Relaxed structures: Fm-3m TiC(100) on Pn-3m SiC2N4(100)

9 cells of TiC(100) on 2 of SiC2N4(100), with [01-1] along [011]; the film is strained by +2.3% and +2.3% in the plane and −0.9% along its normal. The learned potential PET-MAD placed the film on the substrate, for up to three pairs of terminations. DFT then relaxed up to 6 Å on each side of the interface, with the rest of the substrate held and the rest of the film rigid, and the same atoms of each slab alone.

The interface (78 C, 48 N, 12 Si and 54 Ti atoms), relaxed in r2SCAN+rVV10:
192
Lattice="6.6394 6.6394 0 -6.6394 6.6394 0 0 0 44.8" pbc="T T F"
N -0.389 6.994 6.561
N 6.25 6.994 6.561
C -0.678 1.147 7.372
C -0.678 7.787 7.372
N -0.917 2.094 8.241
N -0.917 8.734 8.241
Si -2.165 2.384 9.192
Si -2.165 9.023 9.192
N -3.488 8.054 9.422
N 3.151 8.054 9.422
C -4.541 7.904 10.014
C 2.099 7.904 10.014
N -2.275 3.817 10.05
N -2.275 10.457 10.05
C -1.532 4.778 10.195
C -1.532 11.418 10.195
N -0.893 5.762 10.379
N 5.747 5.762 10.379
N 1.057 1.089 10.57
N 1.057 7.728 10.57
Si -6.585 6.684 11.451
Si 0.055 6.684 11.451
N -0.966 0.966 12.38
N -5.673 5.674 12.38
N 0.966 5.673 12.38
N -0.966 7.605 12.38
C -1.66 1.66 13.074
C -4.98 4.98 13.074
C 1.66 4.98 13.074
C -1.66 8.299 13.074
N -2.354 2.354 13.768
N -4.286 4.286 13.768
N 2.354 4.286 13.768
N -2.354 8.993 13.768
Si -3.32 3.32 14.734
Si 3.32 3.32 14.734
N 2.354 2.354 15.7
N -2.354 4.286 15.7
N 4.286 4.286 15.7
N 2.354 8.993 15.7
C 1.66 1.66 16.394
C -1.66 4.98 16.394
C 4.98 4.98 16.394
C 1.66 8.299 16.394
N 0.966 0.966 17.088
N -0.966 5.674 17.088
N 5.673 5.673 17.088
N 0.966 7.605 17.088
Si 0 0 18.054
Si 0 6.639 18.054
N -0.966 0.966 19.02
N -5.673 5.674 19.02
N 0.966 5.673 19.02
N -0.966 7.605 19.02
C -1.66 1.66 19.713
C -4.98 4.98 19.713
C 1.66 4.98 19.713
C -1.66 8.299 19.713
N -2.354 2.354 20.407
N -4.286 4.286 20.407
N 2.354 4.286 20.407
N -2.354 8.993 20.407
Si 3.551 3.557 21.291
Si 3.256 9.885 21.416
N 4.659 4.745 21.775
C -1.136 12.141 22.115
N 2.249 8.838 22.257
N -2.474 4.251 22.384
N 6.346 6.345 22.432
N -3.72 9.483 22.699
C -1.584 4.909 22.884
C 1.623 8.226 23.107
C -4.171 8.446 23.086
N -0.718 5.604 23.34
Si -5.596 6.124 23.385
N -4.587 7.406 23.562
N 0.981 7.646 23.943
N 1.304 11.308 24.036
N 1.652 5.107 24.548
C -4.29 4.333 24.689
Si 0.199 6.241 24.697
N -3.35 3.978 25.293
C 2.236 4.423 25.344
N 2.931 3.676 26.105
Ti -3.153 4.112 27.418
C -0.932 4.095 27.448
C 3.489 4.149 27.37
C 5.694 6.338 27.445
C -3.17 6.362 27.423
Ti -0.922 6.356 27.39
C -0.944 8.549 27.421
C 1.198 1.856 27.488
C 1.293 6.339 27.458
Ti -3.194 8.499 27.482
C 3.468 8.525 27.478
Ti 1.253 8.553 27.545
Ti -0.885 10.754 27.545
C 1.223 10.752 27.483
Ti -0.958 1.884 27.563
Ti 1.177 4.079 27.571
Ti -5.411 6.339 27.565
Ti 3.458 6.417 27.575
C -0.975 1.899 29.607
Ti 1.243 1.89 29.618
C -3.174 4.122 29.59
Ti -0.988 4.132 29.603
C 1.242 4.11 29.6
Ti 3.442 4.093 29.583
C -5.388 6.323 29.6
Ti -3.162 6.318 29.583
C -0.961 6.33 29.567
Ti 1.221 6.337 29.607
C 3.463 6.323 29.596
Ti 5.661 6.322 29.628
C -3.177 8.537 29.564
Ti -0.97 8.523 29.592
C 1.242 8.543 29.591
Ti 3.462 8.569 29.62
C -0.982 10.751 29.579
Ti 1.271 10.756 29.611
Ti -0.97 1.904 31.744
C 1.242 1.897 31.734
Ti -3.18 4.121 31.743
C -0.971 4.116 31.733
Ti 1.244 4.112 31.741
C 3.449 4.106 31.717
Ti -5.396 6.326 31.744
C -3.178 6.328 31.727
Ti -0.974 6.328 31.738
C 1.244 6.325 31.73
Ti 3.445 6.326 31.739
C 5.668 6.321 31.732
Ti -3.182 8.538 31.73
C -0.974 8.54 31.725
Ti 1.239 8.542 31.743
C 3.453 8.538 31.737
Ti -0.971 10.745 31.736
C 1.238 10.751 31.734
C -0.972 1.898 33.883
Ti 1.24 1.9 33.876
C -3.185 4.111 33.883
Ti -0.973 4.113 33.876
C 1.241 4.111 33.883
Ti 3.453 4.113 33.876
C -5.398 6.325 33.883
Ti -3.187 6.326 33.876
C -0.972 6.324 33.883
Ti 1.24 6.326 33.876
C 3.454 6.324 33.883
Ti 5.666 6.326 33.876
C -3.185 8.538 33.883
Ti -0.974 8.54 33.876
C 1.241 8.538 33.883
Ti 3.453 8.54 33.876
C -0.972 10.751 33.883
Ti 1.24 10.753 33.876
Ti -0.973 1.9 36.004
C 1.239 1.898 36.016
Ti -3.186 4.113 36.004
C -0.974 4.111 36.016
Ti 1.24 4.113 36.004
C 3.452 4.111 36.016
Ti -5.399 6.326 36.004
C -3.187 6.325 36.016
Ti -0.973 6.326 36.004
C 1.239 6.324 36.016
Ti 3.453 6.326 36.004
C 5.665 6.324 36.016
Ti -3.186 8.539 36.004
C -0.974 8.538 36.016
Ti 1.24 8.539 36.004
C 3.452 8.538 36.016
Ti -0.973 10.752 36.004
C 1.239 10.751 36.016
Ti 1.241 1.898 38.069
Ti -0.973 4.111 38.069
Ti 3.454 4.111 38.069
Ti -3.186 6.324 38.069
Ti 1.241 6.324 38.069
Ti 5.667 6.324 38.069
Ti -0.973 8.537 38.069
Ti 3.454 8.537 38.069
Ti 1.241 10.751 38.069
C -0.972 1.899 38.161
C -3.186 4.112 38.161
C 1.241 4.112 38.161
C -5.399 6.325 38.161
C -0.972 6.325 38.161
C 3.454 6.325 38.161
C -3.186 8.539 38.161
C 1.241 8.539 38.161
C -0.972 10.752 38.161

The strained slab of Fm-3m TiC(100) alone (54 C and 54 Ti atoms), relaxed in r2SCAN+rVV10:
108
Lattice="6.6394 6.6394 0 -6.6394 6.6394 0 0 0 24" pbc="T T F"
C 1.137 1.862 6.643
C -1.076 4.076 6.643
C 3.351 4.075 6.643
C -3.289 6.289 6.643
C 1.137 6.289 6.643
C 5.564 6.289 6.643
C -1.076 8.502 6.643
C 3.351 8.502 6.643
C 1.137 10.715 6.643
Ti -1.075 1.862 6.729
Ti -3.288 4.075 6.729
Ti 1.138 4.075 6.729
Ti -5.502 6.288 6.729
Ti -1.075 6.288 6.729
Ti 3.351 6.288 6.729
Ti -3.288 8.502 6.729
Ti 1.138 8.502 6.729
Ti -1.075 10.715 6.729
C -1.075 1.862 8.782
Ti 1.138 1.862 8.798
C -3.288 4.076 8.782
Ti -1.075 4.076 8.798
C 1.138 4.075 8.782
Ti 3.351 4.076 8.798
C -5.502 6.289 8.782
Ti -3.289 6.289 8.798
C -1.075 6.289 8.782
Ti 1.138 6.289 8.798
C 3.351 6.289 8.782
Ti 5.564 6.289 8.798
C -3.288 8.502 8.782
Ti -1.076 8.502 8.798
C 1.138 8.502 8.782
Ti 3.351 8.502 8.798
C -1.075 10.715 8.782
Ti 1.138 10.715 8.798
Ti -1.075 1.862 10.933
C 1.138 1.862 10.921
Ti -3.288 4.076 10.933
C -1.075 4.076 10.921
Ti 1.138 4.075 10.933
C 3.351 4.075 10.921
Ti -5.501 6.289 10.933
C -3.288 6.289 10.921
Ti -1.075 6.289 10.933
C 1.138 6.289 10.921
Ti 3.351 6.289 10.933
C 5.564 6.289 10.921
Ti -3.288 8.502 10.933
C -1.075 8.502 10.921
Ti 1.138 8.502 10.933
C 3.351 8.502 10.921
Ti -1.075 10.715 10.933
C 1.138 10.715 10.921
C -1.074 1.861 13.075
Ti 1.137 1.863 13.069
C -3.287 4.075 13.075
Ti -1.076 4.076 13.069
C 1.139 4.074 13.075
Ti 3.351 4.076 13.069
C -5.5 6.288 13.075
Ti -3.289 6.29 13.069
C -1.074 6.288 13.075
Ti 1.137 6.29 13.069
C 3.352 6.288 13.075
Ti 5.564 6.29 13.069
C -3.287 8.501 13.075
Ti -1.076 8.503 13.069
C 1.139 8.501 13.075
Ti 3.351 8.503 13.069
C -1.074 10.714 13.075
Ti 1.137 10.716 13.069
Ti -1.075 1.863 15.197
C 1.137 1.861 15.208
Ti -3.288 4.076 15.197
C -1.076 4.074 15.208
Ti 1.138 4.076 15.197
C 3.35 4.074 15.208
Ti -5.501 6.289 15.197
C -3.289 6.288 15.208
Ti -1.075 6.289 15.197
C 1.137 6.288 15.208
Ti 3.351 6.289 15.197
C 5.563 6.288 15.208
Ti -3.288 8.502 15.197
C -1.076 8.501 15.208
Ti 1.138 8.502 15.197
C 3.35 8.501 15.208
Ti -1.075 10.715 15.197
C 1.137 10.714 15.208
Ti 1.138 1.861 17.262
Ti -1.075 4.074 17.262
Ti 3.352 4.074 17.262
Ti -3.288 6.288 17.262
Ti 1.138 6.288 17.262
Ti 5.565 6.287 17.262
Ti -1.075 8.501 17.262
Ti 3.351 8.501 17.262
Ti 1.138 10.714 17.262
C -1.075 1.862 17.354
C -3.288 4.075 17.354
C 1.139 4.075 17.354
C -5.501 6.289 17.354
C -1.075 6.289 17.354
C 3.352 6.288 17.354
C -3.288 8.502 17.354
C 1.138 8.502 17.354
C -1.075 10.715 17.354
